Relaxed structures: Fm-3m TiC(100) on F-43m LuNiSb(100)

4 cells of TiC(100) on 2 of LuNiSb(100), with [01-1] along [001]; the film is strained by +1.3% and +1.3% in the plane and −0.4% along its normal. The learned potential PET-MAD placed the film on the substrate, for up to three pairs of terminations. DFT then relaxed up to 6 Å on each side of the interface, with the rest of the substrate held and the rest of the film rigid, and the same atoms of each slab alone.

The interface (24 C, 16 Lu, 16 Ni, 16 Sb and 24 Ti atoms), relaxed in r2SCAN+rVV10:
96
Lattice="4.3831 4.3831 0 -4.3831 4.3831 0 0 0 50.4" pbc="T T F"
Ni 0 6.573 6.851
Sb -0.002 0.011 8.004
Sb -0.003 4.366 8.005
Lu -2.131 2.19 8.08
Lu 2.127 2.19 8.08
Ni -2.193 4.381 9.622
Ni 2.192 4.382 9.622
Sb -2.187 2.188 11.158
Sb 2.185 2.191 11.158
Lu -0.002 4.388 11.151
Lu 0.001 8.76 11.151
Ni 0 2.192 12.699
Ni 0 6.575 12.699
Sb 0 0 14.249
Lu -2.192 2.192 14.249
Lu 2.192 2.192 14.249
Sb 0 4.383 14.249
Ni -2.192 4.383 15.799
Ni 2.192 4.383 15.799
Lu 0 0 17.348
Sb -2.192 2.192 17.348
Sb 2.192 2.192 17.348
Lu 0 4.383 17.348
Ni 0 2.192 18.898
Ni 0 6.575 18.898
Sb 0 0 20.447
Lu -2.192 2.192 20.447
Lu 2.192 2.192 20.447
Sb 0 4.383 20.447
Ni -2.192 4.383 21.997
Ni 2.192 4.383 21.997
Lu 0 0 23.547
Sb -2.192 2.192 23.547
Sb 2.192 2.192 23.547
Lu 0 4.383 23.547
Ni 0 2.192 25.096
Ni 0 6.575 25.096
Lu -2.187 2.192 26.608
Lu 2.187 2.192 26.608
Sb 0 4.394 26.668
Sb 0 8.755 26.669
Ni -2.192 4.383 28.187
Ni 2.192 4.383 28.187
Sb -2.062 2.192 29.619
Sb 2.061 2.192 29.62
Lu 0.001 4.602 29.863
Lu 0.001 8.545 29.873
Ni -0.003 2.196 31.07
Ti 2.201 2.206 32.841
C -2.202 4.396 32.788
C 2.181 4.397 32.788
C -0.01 6.59 32.769
Ti 2.163 6.589 32.84
C -0.01 2.206 32.879
Ti -0.01 4.414 32.98
Ti 4.373 4.38 32.981
C -2.206 2.206 34.962
Ti -0.01 2.206 34.995
C 2.187 2.206 34.962
Ti -2.201 4.397 35.003
C -0.01 4.406 34.978
Ti 2.181 4.398 35.003
C 4.373 4.389 34.979
Ti -0.01 6.589 35.018
Ti -0.01 0.019 37.145
Ti -2.198 2.206 37.12
C -0.01 2.206 37.128
Ti 2.178 2.206 37.12
C -2.202 4.398 37.116
Ti -0.01 4.393 37.145
C 2.181 4.397 37.116
C -0.01 6.589 37.12
C -0.009 0.013 39.282
C -2.201 2.205 39.282
Ti -0.011 2.207 39.275
C 2.182 2.205 39.282
Ti -2.202 4.398 39.275
C -0.009 4.397 39.282
Ti 2.181 4.398 39.275
Ti -0.011 6.59 39.275
Ti -0.011 0.015 41.41
Ti -2.202 2.206 41.41
C -0.011 2.205 41.423
Ti 2.181 2.206 41.41
C -2.203 4.397 41.423
Ti -0.01 4.398 41.41
C 2.18 4.397 41.423
C -0.011 6.588 41.423
Ti -0.01 2.205 43.485
Ti -2.201 4.396 43.485
Ti 2.182 4.396 43.485
Ti -0.01 6.588 43.485
C -0.01 0.014 43.58
C -2.201 2.206 43.58
C 2.182 2.206 43.58
C -0.01 4.397 43.58

The slab of F-43m LuNiSb(100) alone (16 Lu, 16 Ni and 16 Sb atoms), relaxed in r2SCAN+rVV10:
48
Lattice="4.3831 4.3831 0 -4.3831 4.3831 0 0 0 38.4" pbc="T T F"
Ni 0 6.573 7.153
Sb -0.002 0.011 8.305
Sb -0.003 4.366 8.307
Lu -2.131 2.19 8.382
Lu 2.127 2.19 8.381
Ni -2.193 4.381 9.923
Ni 2.192 4.382 9.923
Sb -2.187 2.188 11.46
Sb 2.185 2.191 11.46
Lu -0.002 4.388 11.453
Lu 0.001 8.76 11.453
Ni 0 2.192 13.001
Ni 0 6.575 13.001
Sb 0 0 14.55
Lu -2.192 2.192 14.55
Lu 2.192 2.192 14.55
Sb 0 4.383 14.55
Ni -2.192 4.383 16.1
Ni 2.192 4.383 16.1
Lu 0 0 17.65
Sb -2.192 2.192 17.65
Sb 2.192 2.192 17.65
Lu 0 4.383 17.65
Ni 0 2.192 19.199
Ni 0 6.575 19.199
Sb 0 0 20.749
Lu -2.192 2.192 20.749
Lu 2.192 2.192 20.749
Sb 0 4.383 20.749
Ni -2.192 4.383 22.299
Ni 2.192 4.383 22.299
Lu 0 0 23.848
Sb -2.192 2.192 23.848
Sb 2.192 2.192 23.848
Lu 0 4.383 23.848
Ni 0 2.192 25.398
Ni 0 6.575 25.398
Sb 0 4.391 26.934
Sb 0 8.758 26.934
Lu -2.181 2.192 26.953
Lu 2.181 2.192 26.953
Ni -2.192 4.383 28.455
Ni 2.191 4.383 28.455
Lu 0 4.448 29.991
Lu 0 8.704 29.991
Sb -2.167 6.575 30.097
Sb 2.166 6.575 30.097
Ni -0.001 2.191 31.174

The strained slab of Fm-3m TiC(100) alone (24 C and 24 Ti atoms), relaxed in r2SCAN+rVV10:
48
Lattice="4.3831 4.3831 0 -4.3831 4.3831 0 0 0 24" pbc="T T F"
C -0.01 2.207 6.612
C -2.201 4.399 6.612
C 2.182 4.399 6.612
C -0.01 6.59 6.612
Ti -0.009 0.015 6.708
Ti -2.201 2.207 6.708
Ti 2.182 2.207 6.708
Ti -0.009 4.398 6.708
C -0.01 0.015 8.768
C -2.201 2.207 8.768
Ti -0.01 2.207 8.794
C 2.182 2.207 8.768
Ti -2.201 4.399 8.794
C -0.009 4.398 8.768
Ti 2.182 4.399 8.794
Ti -0.01 6.59 8.794
Ti -0.009 0.015 10.929
Ti -2.201 2.207 10.929
C -0.009 2.207 10.915
Ti 2.182 2.207 10.929
C -2.201 4.398 10.915
Ti -0.009 4.399 10.929
C 2.182 4.398 10.915
C -0.009 6.59 10.915
C -0.009 0.014 13.08
C -2.2 2.206 13.08
Ti -0.01 2.208 13.073
C 2.183 2.206 13.08
Ti -2.201 4.399 13.073
C -0.009 4.397 13.08
Ti 2.182 4.399 13.073
Ti -0.01 6.591 13.073
Ti -0.01 0.016 15.208
Ti -2.201 2.207 15.208
C -0.01 2.206 15.221
Ti 2.182 2.207 15.208
C -2.202 4.397 15.221
Ti -0.01 4.399 15.208
C 2.181 4.397 15.221
C -0.01 6.589 15.221
Ti -0.009 2.206 17.283
Ti -2.201 4.397 17.283
Ti 2.183 4.397 17.283
Ti -0.009 6.589 17.283
C -0.009 0.015 17.378
C -2.201 2.207 17.378
C 2.183 2.207 17.378
C -0.009 4.398 17.378
